Relaxed crystal structures

LiMnPO4 (Pna21), relaxed in r2SCAN+U:
{"group": "Pna2_1", "cell": {"a": 10.145, "b": 5.05, "c": 6.848}, "sites": [["Li", "4a", 0.1521, 0.3121, 0.995], ["Mn", "4a", 0.1538, 0.3111, 0.4952], ["P", "4a", 0.4057, 0.3154, 0.2452], ["O", "4a", 0.3368, 0.2093, 0.0598], ["O", "4a", 0.3445, 0.1892, 0.4294], ["O", "4a", 0.0534, 0.2534, 0.2379], ["O", "4a", 0.1162, 0.1176, 0.7534]]}

LiMnPO4 (Pna21), relaxed in HSE06:
{"group": "Pna2_1", "cell": {"a": 10.202, "b": 5.072, "c": 6.856}, "sites": [["Li", "4a", 0.1523, 0.3071, 0.995], ["Mn", "4a", 0.1536, 0.3054, 0.4949], ["P", "4a", 0.404, 0.309, 0.2452], ["O", "4a", 0.3366, 0.2004, 0.0607], ["O", "4a", 0.3425, 0.1842, 0.4284], ["O", "4a", 0.0509, 0.2565, 0.2397], ["O", "4a", 0.1189, 0.1091, 0.7516]]}

LiMnPO4 (Pnma), relaxed in HSE06:
{"group": "Pnma", "cell": {"a": 10.458, "b": 6.101, "c": 4.735}, "sites": [["Li", "4a", 0, 0, 0], ["Mn", "4c", 0.2813, 0.25, 0.9726], ["P", "4c", 0.092, 0.25, 0.4094], ["O", "4c", 0.096, 0.25, 0.7305], ["O", "4c", 0.4555, 0.25, 0.2122], ["O", "8d", 0.161, 0.0491, 0.2775]]}

LiMnPO4 (P21/c), relaxed in r2SCAN+U:
{"group": "P2_1/n", "cell": {"a": 5.062, "b": 10.151, "c": 6.838, "beta": 89.9}, "sites": [["Li", "4e", 0.311, 0.1523, 0.0037], ["Mn", "4e", 0.3071, 0.1548, 0.5052], ["P", "4e", 0.3125, 0.4067, 0.2565], ["O", "4e", 0.2065, 0.3416, 0.067], ["O", "4e", 0.1836, 0.3429, 0.4371], ["O", "4e", 0.2513, 0.0548, 0.2469], ["O", "4e", 0.1133, 0.1177, 0.7638]]}

Li3Mn2(PO4)3 (P-1), relaxed in r2SCAN+U:
{"group": "P-1", "cell": {"a": 8.177, "b": 8.292, "c": 8.813, "alpha": 63.4, "beta": 63.1, "gamma": 63.07}, "sites": [["Li", "2i", 0.079, 0.225, 0.3665], ["Li", "2i", 0.2626, 0.17, 0.6592], ["Li", "2i", 0.3391, 0.5653, 0.3529], ["Mn", "2i", 0.146, 0.6536, 0.0624], ["Mn", "2i", 0.3459, 0.8491, 0.4565], ["P", "2i", 0.0521, 0.9491, 0.2466], ["P", "2i", 0.2424, 0.4726, 0.7523], ["P", "2i", 0.4632, 0.2392, 0.2544], ["O", "2i", 0.0271, 0.1, 0.0764], ["O", "2i", 0.1109, 0.3752, 0.7665], ["O", "2i", 0.1428, 0.0577, 0.6017], ["O", "2i", 0.1515, 0.7449, 0.2287], ["O", "2i", 0.1782, 0.9843, 0.3114], ["O", "2i", 0.1812, 0.5147, 0.9234], ["O", "2i", 0.2049, 0.6637, 0.5938], ["O", "2i", 0.2606, 0.3583, 0.2452], ["O", "2i", 0.3843, 0.703, 0.9187], ["O", "2i", 0.4525, 0.3524, 0.6986], ["O", "2i", 0.4732, 0.2799, 0.4089], ["O", "2i", 0.4986, 0.0241, 0.3075]]}

Li3Mn2(PO4)3 (P21/c), relaxed in r2SCAN+U:
{"group": "P2_1/n", "cell": {"a": 8.408, "b": 8.575, "c": 12.277, "beta": 92.72}, "sites": [["Li", "4e", 0.2912, 0.2849, 0.3312], ["Li", "4e", 0.5829, 0.4078, 0.1943], ["Li", "4e", 0.921, 0.3092, 0.237], ["Mn", "4e", 0.2484, 0.4555, 0.1098], ["Mn", "4e", 0.7506, 0.4609, 0.4017], ["P", "4e", 0.0994, 0.0965, 0.1587], ["P", "4e", 0.6016, 0.1159, 0.3641], ["P", "4e", 0.0382, 0.2541, 0.4963], ["O", "4e", 0.4232, 0.089, 0.3338], ["O", "4e", 0.9145, 0.1077, 0.1448], ["O", "4e", 0.3688, 0.4738, 0.2485], ["O", "4e", 0.7988, 0.4943, 0.1926], ["O", "4e", 0.1801, 0.0371, 0.0601], ["O", "4e", 0.6284, 0.1134, 0.4884], ["O", "4e", 0.4484, 0.3647, 0.0645], ["O", "4e", 0.9264, 0.3195, 0.4029], ["O", "4e", 0.1768, 0.1791, 0.4419], ["O", "4e", 0.5962, 0.1223, 0.079], ["O", "4e", 0.1494, 0.258, 0.2003], ["O", "4e", 0.6355, 0.2865, 0.3262]]}

Li3Mn2(PO4)3 (Pna21), relaxed in r2SCAN+U:
{"group": "Pna2_1", "cell": {"a": 8.927, "b": 8.492, "c": 11.849}, "sites": [["Li", "4a", 0.2759, 0.0183, 0.326], ["Li", "4a", 0.4066, 0.3128, 0.1996], ["Li", "4a", 0.2675, 0.6354, 0.2438], ["Mn", "4a", 0.4477, -0.0048, 0.1113], ["Mn", "4a", 0.468, 0.4998, 0.3869], ["P", "4a", 0.0958, 0.8506, 0.1467], ["P", "4a", 0.1035, 0.3482, 0.3456], ["P", "4a", 0.2659, 0.773, 0.498], ["O", "4a", 0.1004, 0.1641, 0.3364], ["O", "4a", 0.077, 0.6695, 0.1619], ["O", "4a", 0.4683, 0.0952, 0.273], ["O", "4a", 0.4757, 0.5621, 0.218], ["O", "4a", 0.0795, 0.8979, 0.0244], ["O", "4a", 0.0811, 0.3995, 0.4662], ["O", "4a", 0.3212, 0.1723, 0.0852], ["O", "4a", 0.3356, 0.6696, 0.4035], ["O", "4a", 0.1636, 0.8868, 0.435], ["O", "4a", 0.1171, 0.3577, 0.0659], ["O", "4a", 0.2536, 0.8814, 0.193], ["O", "4a", 0.2536, 0.4008, 0.2973]]}

Li3Mn2(PO4)3 (Cc), relaxed in r2SCAN+U:
{"group": "Cc", "cell": {"a": 11.979, "b": 11.893, "c": 6.844, "beta": 117.87}, "sites": [["Li", "4a", -0.0005, 0.2765, 0.1984], ["Li", "4a", 0, 0.5016, 0.25], ["Li", "4a", -0.0123, 0.9349, -0.1431], ["Mn", "4a", 0.27, 0.6633, 0.3236], ["Mn", "4a", 0.721, 0.6614, 0.1441], ["P", "4a", -0.0037, 0.7212, 0.2314], ["P", "4a", 0.2362, 0.8911, 0.0997], ["P", "4a", 0.7642, 0.8924, 0.3703], ["O", "4a", 0.4479, 0.7015, 0.5282], ["O", "4a", 0.5467, 0.7098, 0.9448], ["O", "4a", 0.0945, 0.6372, 0.2272], ["O", "4a", 0.8971, 0.6364, 0.2292], ["O", "4a", 0.3513, 0.6587, 0.0986], ["O", "4a", 0.6463, 0.6619, 0.3752], ["O", "4a", 0.1301, 0.4018, 0.3298], ["O", "4a", 0.8693, 0.3996, 0.1351], ["O", "4a", 0.2298, 0.819, 0.2867], ["O", "4a", 0.7688, 0.817, 0.1858], ["O", "4a", 0.3223, 0.5079, 0.3595], ["O", "4a", 0.6736, 0.5058, 0.0994]]}
